Relaxed structures from a DFT study of RuAl (Pm-3m); in shear on (001) along [100]

They can include metastable forms, forms that only their symmetry keeps from distorting, and reference structures, such as a clean host or a free molecule. Many lattices were held, and may come from another functional.

The crystal (RuAl), relaxed in r2SCAN with its shear strain held at 1.4% and its other strains free:
{"group": "Cmmm", "cell": {"a": 4.186, "b": 4.245, "c": 2.981}, "sites": [["Al", "2c", 0, 0.5, 0.5], ["Ru", "2a", 0, 0, 0]]}

The crystal (RuAl), relaxed in r2SCAN with its shear strain held at 3.5% and its other strains free:
{"group": "P2/m", "cell": {"a": 2.98, "b": 2.982, "c": 2.985, "beta": 92.0}, "sites": [["Al", "1h", 0.5, 0.5, 0.5], ["Ru", "1a", 0, 0, 0]]}

The crystal (RuAl), relaxed in r2SCAN with its shear strain held at 7% and its other strains free:
{"group": "P2/m", "cell": {"a": 2.977, "b": 2.985, "c": 2.998, "beta": 93.99}, "sites": [["Al", "1h", 0.5, 0.5, 0.5], ["Ru", "1a", 0, 0, 0]]}

The crystal (RuAl), relaxed in r2SCAN with its shear strain held at 10.5% and its other strains free:
{"group": "P2/m", "cell": {"a": 2.973, "b": 2.99, "c": 3.019, "beta": 95.95}, "sites": [["Al", "1h", 0.5, 0.5, 0.5], ["Ru", "1a", 0, 0, 0]]}

The crystal (RuAl), relaxed in r2SCAN with its shear strain held at 14% and its other strains free:
{"group": "P2/m", "cell": {"a": 2.967, "b": 2.997, "c": 3.047, "beta": 97.87}, "sites": [["Al", "1h", 0.5, 0.5, 0.5], ["Ru", "1a", 0, 0, 0]]}

The crystal (RuAl), relaxed in r2SCAN with its shear strain held at 17.5% and its other strains free:
{"group": "P2/m", "cell": {"a": 2.958, "b": 3.012, "c": 3.077, "beta": 99.76}, "sites": [["Al", "1h", 0.5, 0.5, 0.5], ["Ru", "1a", 0, 0, 0]]}

The crystal (RuAl), relaxed in r2SCAN with its shear strain held at 21% and its other strains free:
{"group": "P2/m", "cell": {"a": 2.947, "b": 3.035, "c": 3.11, "beta": 101.61}, "sites": [["Al", "1h", 0.5, 0.5, 0.5], ["Ru", "1a", 0, 0, 0]]}

The crystal (RuAl), relaxed in r2SCAN with its shear strain held at 24.5% and its other strains free:
{"group": "P2/m", "cell": {"a": 2.931, "b": 3.068, "c": 3.142, "beta": 103.44}, "sites": [["Al", "1h", 0.5, 0.5, 0.5], ["Ru", "1a", 0, 0, 0]]}

The crystal (RuAl), relaxed in r2SCAN with its shear strain held at 31.5% and its other strains free:
{"group": "P2/m", "cell": {"a": 2.901, "b": 3.205, "c": 3.157, "beta": 107.3}, "sites": [["Al", "1h", 0.5, 0.5, 0.5], ["Ru", "1a", 0, 0, 0]]}

The crystal (RuAl), relaxed in r2SCAN with its shear strain held at 28% and its other strains free:
{"group": "P2/m", "cell": {"a": 2.914, "b": 3.127, "c": 3.157, "beta": 105.33}, "sites": [["Al", "1h", 0.5, 0.5, 0.5], ["Ru", "1a", 0, 0, 0]]}

The crystal (RuAl), relaxed in PBEsol with its shear strain held at 1.4% and its other strains free:
{"group": "Cmmm", "cell": {"a": 4.181, "b": 4.24, "c": 2.977}, "sites": [["Al", "2c", 0, 0.5, 0.5], ["Ru", "2a", 0, 0, 0]]}

The crystal (RuAl), relaxed in PBEsol with its shear strain held at 3.5% and its other strains free:
{"group": "P2/m", "cell": {"a": 2.976, "b": 2.978, "c": 2.981, "beta": 92.0}, "sites": [["Al", "1h", 0.5, 0.5, 0.5], ["Ru", "1a", 0, 0, 0]]}

The crystal (RuAl), relaxed in PBEsol with its shear strain held at 7% and its other strains free:
{"group": "P2/m", "cell": {"a": 2.972, "b": 2.982, "c": 2.994, "beta": 93.99}, "sites": [["Al", "1h", 0.5, 0.5, 0.5], ["Ru", "1a", 0, 0, 0]]}

The crystal (RuAl), relaxed in PBEsol with its shear strain held at 10.5% and its other strains free:
{"group": "P2/m", "cell": {"a": 2.966, "b": 2.988, "c": 3.016, "beta": 95.95}, "sites": [["Al", "1h", 0.5, 0.5, 0.5], ["Ru", "1a", 0, 0, 0]]}

The crystal (RuAl), relaxed in PBEsol with its shear strain held at 14% and its other strains free:
{"group": "P2/m", "cell": {"a": 2.959, "b": 2.996, "c": 3.045, "beta": 97.87}, "sites": [["Al", "1h", 0.5, 0.5, 0.5], ["Ru", "1a", 0, 0, 0]]}

The crystal (RuAl), relaxed in PBEsol with its shear strain held at 17.5% and its other strains free:
{"group": "P2/m", "cell": {"a": 2.95, "b": 3.01, "c": 3.078, "beta": 99.74}, "sites": [["Al", "1h", 0.5, 0.5, 0.5], ["Ru", "1a", 0, 0, 0]]}

The crystal (RuAl), relaxed in PBEsol with its shear strain held at 21% and its other strains free:
{"group": "P2/m", "cell": {"a": 2.938, "b": 3.031, "c": 3.114, "beta": 101.58}, "sites": [["Al", "1h", 0.5, 0.5, 0.5], ["Ru", "1a", 0, 0, 0]]}

The crystal (RuAl), relaxed in PBEsol with its shear strain held at 24.5% and its other strains free:
{"group": "P2/m", "cell": {"a": 2.92, "b": 3.067, "c": 3.146, "beta": 103.4}, "sites": [["Al", "1h", 0.5, 0.5, 0.5], ["Ru", "1a", 0, 0, 0]]}

The crystal (RuAl), relaxed in PBEsol with its shear strain held at 28% and its other strains free:
{"group": "P2/m", "cell": {"a": 2.902, "b": 3.12, "c": 3.169, "beta": 105.25}, "sites": [["Al", "1h", 0.5, 0.5, 0.5], ["Ru", "1a", 0, 0, 0]]}

The crystal (RuAl), relaxed in PBEsol with its shear strain held at 31.5% and its other strains free:
{"group": "P2/m", "cell": {"a": 2.884, "b": 3.218, "c": 3.154, "beta": 107.3}, "sites": [["Al", "1h", 0.5, 0.5, 0.5], ["Ru", "1a", 0, 0, 0]]}

The crystal (RuAl), relaxed in PBEsol with its shear strain held at 29.75% and its other strains free:
{"group": "P2/m", "cell": {"a": 2.892, "b": 3.152, "c": 3.178, "beta": 106.18}, "sites": [["Al", "1h", 0.5, 0.5, 0.5], ["Ru", "1a", 0, 0, 0]]}

The crystal (RuAl), relaxed in PBEsol with its shear strain held at 30.63% and its other strains free:
{"group": "P2/m", "cell": {"a": 2.889, "b": 3.177, "c": 3.173, "beta": 106.7}, "sites": [["Al", "1h", 0.5, 0.5, 0.5], ["Ru", "1a", 0, 0, 0]]}

The crystal (RuAl), relaxed in PBEsol with its shear strain held at 28.89% and its other strains free:
{"group": "P2/m", "cell": {"a": 2.897, "b": 3.137, "c": 3.173, "beta": 105.73}, "sites": [["Al", "1h", 0.5, 0.5, 0.5], ["Ru", "1a", 0, 0, 0]]}

The crystal (RuAl), relaxed in RPBE with its shear strain held at 1.4% and its other strains free:
{"group": "Cmmm", "cell": {"a": 4.242, "b": 4.302, "c": 3.021}, "sites": [["Al", "2c", 0, 0.5, 0.5], ["Ru", "2a", 0, 0, 0]]}

The crystal (RuAl), relaxed in RPBE with its shear strain held at 3.5% and its other strains free:
{"group": "P2/m", "cell": {"a": 3.02, "b": 3.022, "c": 3.025, "beta": 92.0}, "sites": [["Al", "1h", 0.5, 0.5, 0.5], ["Ru", "1a", 0, 0, 0]]}

The crystal (RuAl), relaxed in RPBE with its shear strain held at 7% and its other strains free:
{"group": "P2/m", "cell": {"a": 3.016, "b": 3.025, "c": 3.038, "beta": 93.99}, "sites": [["Al", "1h", 0.5, 0.5, 0.5], ["Ru", "1a", 0, 0, 0]]}

The crystal (RuAl), relaxed in RPBE with its shear strain held at 10.5% and its other strains free:
{"group": "P2/m", "cell": {"a": 3.011, "b": 3.031, "c": 3.06, "beta": 95.95}, "sites": [["Al", "1h", 0.5, 0.5, 0.5], ["Ru", "1a", 0, 0, 0]]}

The crystal (RuAl), relaxed in RPBE with its shear strain held at 14% and its other strains free:
{"group": "P2/m", "cell": {"a": 3.005, "b": 3.038, "c": 3.09, "beta": 97.87}, "sites": [["Al", "1h", 0.5, 0.5, 0.5], ["Ru", "1a", 0, 0, 0]]}

The crystal (RuAl), relaxed in RPBE with its shear strain held at 17.5% and its other strains free:
{"group": "P2/m", "cell": {"a": 2.997, "b": 3.052, "c": 3.124, "beta": 99.74}, "sites": [["Al", "1h", 0.5, 0.5, 0.5], ["Ru", "1a", 0, 0, 0]]}

The crystal (RuAl), relaxed in RPBE with its shear strain held at 21% and its other strains free:
{"group": "P2/m", "cell": {"a": 2.985, "b": 3.074, "c": 3.159, "beta": 101.58}, "sites": [["Al", "1h", 0.5, 0.5, 0.5], ["Ru", "1a", 0, 0, 0]]}

The crystal (RuAl), relaxed in RPBE with its shear strain held at 24.5% and its other strains free:
{"group": "P2/m", "cell": {"a": 2.969, "b": 3.11, "c": 3.192, "beta": 103.4}, "sites": [["Al", "1h", 0.5, 0.5, 0.5], ["Ru", "1a", 0, 0, 0]]}

The crystal (RuAl), relaxed in RPBE with its shear strain held at 31.5% and its other strains free:
{"group": "P2/m", "cell": {"a": 2.938, "b": 3.247, "c": 3.213, "beta": 107.22}, "sites": [["Al", "1h", 0.5, 0.5, 0.5], ["Ru", "1a", 0, 0, 0]]}

The crystal (RuAl), relaxed in RPBE with its shear strain held at 29.75% and its other strains free:
{"group": "P2/m", "cell": {"a": 2.944, "b": 3.193, "c": 3.226, "beta": 106.17}, "sites": [["Al", "1h", 0.5, 0.5, 0.5], ["Ru", "1a", 0, 0, 0]]}

The crystal (RuAl), relaxed in RPBE with its shear strain held at 28% and its other strains free:
{"group": "P2/m", "cell": {"a": 2.953, "b": 3.162, "c": 3.216, "beta": 105.24}, "sites": [["Al", "1h", 0.5, 0.5, 0.5], ["Ru", "1a", 0, 0, 0]]}
